Relaxed surfaces of RhNiB (Pnma)

Miller indices refer to the conventional cell with roughly a = 5.7 Å, b = 3.2 Å, c = 6.6 Å. A slab's termination, or an adsorbate's site, needn't be the most stable one. Unless it was free, the lattice is the bulk crystal's, which may come from another functional.

A (210) slab (20 B, 20 Ni and 20 Rh atoms), relaxed in r2SCAN:
60
Lattice="6.5152 0 0 0 8.6139 0 0 0 23.7784" pbc="T T F"
B 5.752 1.734 7.405
Rh 4.421 3.944 7.438
B 4.02 6.041 7.405
Rh 5.352 8.251 7.438
Ni 3.633 1.498 7.609
Ni 6.14 5.805 7.609
Ni 0.413 3.486 7.695
Ni 2.845 7.793 7.695
Rh 1.132 1.059 8.114
Rh 2.125 5.366 8.114
B 2.445 3.147 8.22
B 0.813 7.454 8.22
B 3.996 0.175 9.182
B 5.777 4.481 9.182
Rh 5.396 2.263 9.385
Rh 4.377 6.57 9.385
Ni 3.653 4.106 9.768
Ni 6.12 8.413 9.768
Ni 2.822 1.854 9.853
Ni 0.435 6.161 9.853
Rh 1.108 3.694 10.216
Rh 2.15 8.001 10.216
B 0.786 1.476 10.305
B 2.471 5.783 10.305
Rh 4.369 0.578 11.431
B 4.002 2.824 11.385
Rh 5.404 4.885 11.431
B 5.77 7.131 11.385
Ni 6.08 2.435 11.842
Ni 3.693 6.742 11.842
Ni 0.435 0.219 11.936
Ni 2.822 4.526 11.936
Rh 2.146 2.076 12.347
Rh 1.111 6.383 12.347
B 0.745 4.137 12.393
B 2.513 8.444 12.393
B 5.729 1.178 13.473
B 4.044 5.485 13.473
Rh 4.365 3.268 13.563
Rh 5.407 7.575 13.563
Ni 3.693 0.8 13.925
Ni 6.08 5.107 13.925
Ni 0.395 2.855 14.01
Ni 2.862 7.162 14.01
Rh 1.12 0.391 14.393
Rh 2.138 4.698 14.393
B 2.519 2.48 14.596
B 0.739 6.787 14.596
B 5.703 3.815 15.558
B 4.07 8.122 15.558
Rh 5.383 1.596 15.664
Rh 4.39 5.902 15.664
Ni 3.671 3.476 16.084
Ni 6.102 7.783 16.084
Ni 2.882 1.157 16.17
Ni 0.375 5.464 16.17
Rh 1.164 3.018 16.34
Rh 2.094 7.325 16.34
B 0.763 0.921 16.374
B 2.495 5.228 16.374

A (110) slab (16 B, 16 Ni and 16 Rh atoms), relaxed in r2SCAN:
48
Lattice="6.3167 0 0 0 6.5152 0 0 0 25.644" pbc="T T F"
Rh 5.431 5.425 7.401
Ni 5.995 2.82 7.567
B 6.271 0.795 7.999
B 3.445 5.706 8.002
Ni 3.819 3.621 8.124
Ni 1.851 0.442 8.608
Rh 4.28 1.137 8.572
Rh 1.491 4.417 8.678
B 5.636 4.053 9.142
B 2.484 2.494 9.236
Ni 6.128 6.124 9.637
Rh 0.416 2.138 9.853
Rh 3.645 5.382 10.051
Ni 4.264 2.866 10.386
B 1.551 5.721 10.632
B 4.716 0.768 10.724
Ni 2.096 3.651 11.029
Rh 2.61 1.098 11.255
Rh 5.979 4.356 11.437
Ni 0.169 0.452 11.796
B 0.676 2.493 12.118
B 3.838 4.008 12.166
Ni 4.34 6.067 12.429
Rh 4.865 2.146 12.781
Rh 1.895 5.403 12.863
Ni 2.42 2.81 13.215
B 2.922 0.751 13.478
B 6.084 5.751 13.526
Ni 0.274 3.709 13.848
Rh 0.781 1.098 14.207
Rh 4.15 4.356 14.389
Ni 4.664 0.394 14.615
B 2.044 4.026 14.92
B 5.209 2.464 15.012
Ni 2.496 6.124 15.258
Rh 3.115 2.125 15.593
Rh 0.028 5.396 15.791
Ni 0.632 2.866 16.007
B 4.276 5.752 16.408
B 1.124 0.796 16.502
Rh 5.269 1.16 16.966
Ni 4.909 3.699 17.036
Rh 2.48 4.395 17.072
Ni 2.941 0.364 17.52
B 3.315 2.448 17.642
B 0.489 4.053 17.645
Ni 0.765 6.078 18.077
Rh 1.329 2.167 18.243

A (111) slab (16 B, 16 Ni and 16 Rh atoms), relaxed in r2SCAN with the first 17 atoms held:
48
Lattice="6.3167 0 0 1.81 7.1137 0 0 0 24.7944" pbc="T T F"
Ni 6.046 3.866 10.933
Rh 4.421 1.908 11.135
Ni 1.983 1.092 11.276
Ni 6.143 0.054 11.514
Rh 5.516 6.352 11.655
Ni 3.89 4.394 11.858
B 2.492 2.857 12.402
B 3.382 6.418 12.393
Rh 1.452 4.844 12.553
Rh 6.674 2.27 12.853
B 4.745 0.696 13.013
B 5.635 4.257 13.005
Ni 4.237 2.719 13.549
Rh 2.611 0.762 13.751
Ni 1.983 7.059 13.892
Ni 6.143 6.021 14.13
Rh 3.706 5.205 14.271
B 5.843 5.023 7.431
Rh 5.004 6.898 7.437
Rh 3.87 4.42 7.861
B 3.026 6.483 7.942
B 2.063 3.126 8.051
Ni 1.438 5.11 8.077
Rh 6.228 3.082 8.442
Ni 3.817 2.091 8.545
Ni 1.602 1.246 8.81
Rh 5.579 0.361 9.038
Ni 5.72 5.531 9.339
B 3.388 0.419 9.692
B 4.297 3.995 9.866
Rh 3.216 6.021 9.974
Rh 2.159 3.431 10.172
B 6.537 1.827 10.373
B 7.459 5.415 10.392
Ni 2.074 3.217 14.433
B 1.622 5.348 14.999
B 0.712 1.678 15.053
Rh 5.92 3.687 15.145
Rh 4.858 1.159 15.46
B 3.853 3.135 15.613
B 4.847 6.697 15.709
Ni 2.513 1.653 16.21
Rh 2.738 6.862 16.281
Ni 6.63 5.984 16.507
Rh 2.074 4.184 16.703
Ni 4.484 4.896 16.772
Ni 6.676 2.204 17.012
B 6.331 4.174 17.191
